Relaxed structures: Fm-3m LaBi(100) on Fm-3m YH2(111)

5 cells of LaBi(100) on 9 of YH2(111), with [001] along [1-21]; the film is strained by −0.3% and −4.1% in the plane and +0.4% along its normal. The learned potential PET-MAD placed the film on the substrate, for up to three pairs of terminations. DFT then relaxed up to 6 Å on each side of the interface, with the rest of the substrate held and the rest of the film rigid, and the same atoms of each slab alone.

The interface (20 Bi, 72 H, 20 La and 36 Y atoms), relaxed in r2SCAN+rVV10:
148
Lattice="0 6.3584 0 -16.5196 -3.1792 0 0 0 36" pbc="T T F"
H -12.856 -1.057 6.51
H -9.185 -1.057 6.51
H -5.514 -1.057 6.51
H -14.691 2.123 6.51
H -11.02 2.122 6.51
H -7.349 2.122 6.51
H -3.678 2.122 6.51
H -0.007 2.123 6.51
H -1.843 5.302 6.51
Y -14.693 -0.005 7.439
Y -11.022 -0.005 7.439
Y -7.351 -0.005 7.439
Y -3.68 -0.005 7.439
Y -12.857 3.175 7.439
Y -9.186 3.175 7.439
Y -5.515 3.175 7.439
Y -1.844 3.175 7.439
Y -0.009 6.354 7.439
H -14.698 -2.123 8.119
H -12.863 1.056 8.119
H -9.192 1.056 8.119
H -5.521 1.056 8.119
H -1.85 1.056 8.119
H -11.027 4.236 8.119
H -7.356 4.235 8.119
H -3.685 4.236 8.119
H -0.014 4.236 8.119
H -14.693 -0.002 9.633
H -11.022 -0.002 9.633
H -7.351 -0.002 9.633
H -3.68 -0.002 9.633
H -0.009 -0.002 9.633
H -12.857 3.178 9.633
H -9.186 3.178 9.633
H -5.515 3.178 9.633
H -1.844 3.178 9.633
Y -14.693 -2.123 10.406
Y -12.857 1.057 10.406
Y -9.186 1.057 10.406
Y -5.515 1.057 10.406
Y -1.844 1.057 10.406
Y -11.022 4.236 10.406
Y -7.351 4.236 10.406
Y -3.68 4.236 10.406
Y -0.009 4.236 10.406
H -12.857 -1.061 11.15
H -9.185 -1.061 11.15
H -5.514 -1.061 11.15
H -14.692 2.118 11.15
H -11.021 2.118 11.15
H -7.35 2.118 11.15
H -3.679 2.118 11.15
H -0.008 2.118 11.15
H -1.843 5.298 11.15
H -12.835 1.066 12.638
H -9.195 1.061 12.629
H -5.501 1.061 12.63
H -1.862 1.065 12.639
H -11.034 4.231 12.642
H -3.661 4.232 12.641
H -14.68 -2.138 12.674
H -7.349 4.231 12.656
H -0.017 4.22 12.675
Y -14.661 2.087 13.337
Y -7.348 2.095 13.338
Y -0.036 2.086 13.338
Y -5.465 5.301 13.35
Y -9.231 -1.056 13.351
Y -12.83 -1.039 13.38
Y -11.007 2.115 13.425
Y -3.69 2.118 13.423
Y -1.863 5.32 13.382
H -7.347 -0.047 14.022
H -14.721 -0.045 14.164
H -11.023 0.005 14.182
H -3.672 0.007 14.182
H -16.495 3.135 14.174
H -12.866 3.196 14.174
H -9.174 3.184 14.159
H -5.521 3.183 14.159
H -1.829 3.197 14.177
H -9.277 -1.068 15.648
H -7.348 2.052 15.579
H -7.346 4.179 15.644
H -5.417 5.289 15.645
H -12.78 -1.019 15.68
H -14.612 2.059 15.65
H -10.998 2.138 15.699
H -3.693 2.142 15.695
H -0.085 2.062 15.656
H -1.906 5.344 15.682
H -14.666 -2.143 15.933
H -0.027 4.219 15.976
Y -7.344 -0.033 16.147
Y -14.722 -0.026 16.355
Y -10.994 0.036 16.404
Y -3.7 0.038 16.403
Y -9.139 3.14 16.38
Y -5.555 3.14 16.383
Y -16.486 3.152 16.374
Y -12.835 3.174 16.385
Y -1.862 3.182 16.388
H -5.732 1.051 17.017
H -8.919 1.062 17.086
H -10.939 -2.057 17.242
H -3.765 4.306 17.242
H -13.061 1.121 17.254
H -1.642 1.126 17.257
Bi -7.37 4.467 18.912
Bi -14.05 -1.81 19.088
Bi -0.706 4.561 19.117
Bi -10.693 1.379 19.401
Bi -4.057 1.391 19.396
La -7.381 1.304 19.506
La -10.714 -1.827 19.689
La -13.922 1.381 19.668
La -0.828 1.39 19.677
La -4.033 4.542 19.69
La -13.988 -1.786 22.822
La -10.676 1.381 22.822
Bi -7.374 1.385 22.758
La -4.074 1.383 22.824
La -7.375 4.559 22.825
La -0.761 4.573 22.819
Bi -10.674 -1.798 22.878
Bi -13.988 1.394 22.86
Bi -0.761 1.393 22.865
Bi -4.077 4.562 22.878
Bi -13.984 -1.796 26.119
Bi -10.68 1.383 26.119
Bi -4.072 1.383 26.119
Bi -7.376 4.562 26.119
Bi -0.769 4.562 26.119
La -10.677 -1.797 26.158
La -13.981 1.382 26.158
La -7.373 1.382 26.158
La -0.765 1.382 26.158
La -4.069 4.562 26.158
La -13.982 -1.791 29.338
La -10.678 1.388 29.338
La -4.07 1.388 29.338
La -7.374 4.567 29.338
La -0.766 4.567 29.338
Bi -10.678 -1.792 29.471
Bi -13.982 1.388 29.471
Bi -7.374 1.388 29.471
Bi -0.766 1.387 29.471
Bi -4.07 4.567 29.471

The strained slab of Fm-3m LaBi(100) alone (20 Bi and 20 La atoms), relaxed in r2SCAN+rVV10:
40
Lattice="0 6.3584 0 -16.5196 -3.1792 0 0 0 23.04" pbc="T T F"
Bi -13.992 -1.821 6.471
Bi -10.688 1.358 6.471
Bi -4.08 1.358 6.471
Bi -7.383 4.537 6.472
Bi -0.776 4.537 6.471
La -10.688 -1.822 6.636
La -13.991 1.358 6.636
La -7.384 1.357 6.636
La -0.776 1.358 6.636
La -4.08 4.537 6.636
La -13.992 -1.823 9.852
Bi -10.688 -1.823 9.889
Bi -13.992 1.356 9.889
La -10.688 1.356 9.851
Bi -7.384 1.356 9.889
La -4.08 1.356 9.852
Bi -0.776 1.356 9.889
La -7.384 4.535 9.853
Bi -4.08 4.535 9.889
La -0.777 4.535 9.851
Bi -13.994 -1.826 13.171
La -10.687 -1.826 13.21
La -13.991 1.353 13.21
Bi -10.69 1.354 13.171
La -7.383 1.353 13.21
Bi -4.082 1.354 13.171
La -0.775 1.353 13.21
Bi -7.386 4.533 13.171
La -4.079 4.532 13.21
Bi -0.778 4.533 13.171
La -13.992 -1.82 16.39
La -10.688 1.359 16.39
La -4.08 1.359 16.39
La -7.384 4.538 16.39
La -0.776 4.538 16.39
Bi -10.687 -1.821 16.524
Bi -13.991 1.358 16.524
Bi -7.383 1.358 16.524
Bi -0.776 1.358 16.524
Bi -4.08 4.537 16.524
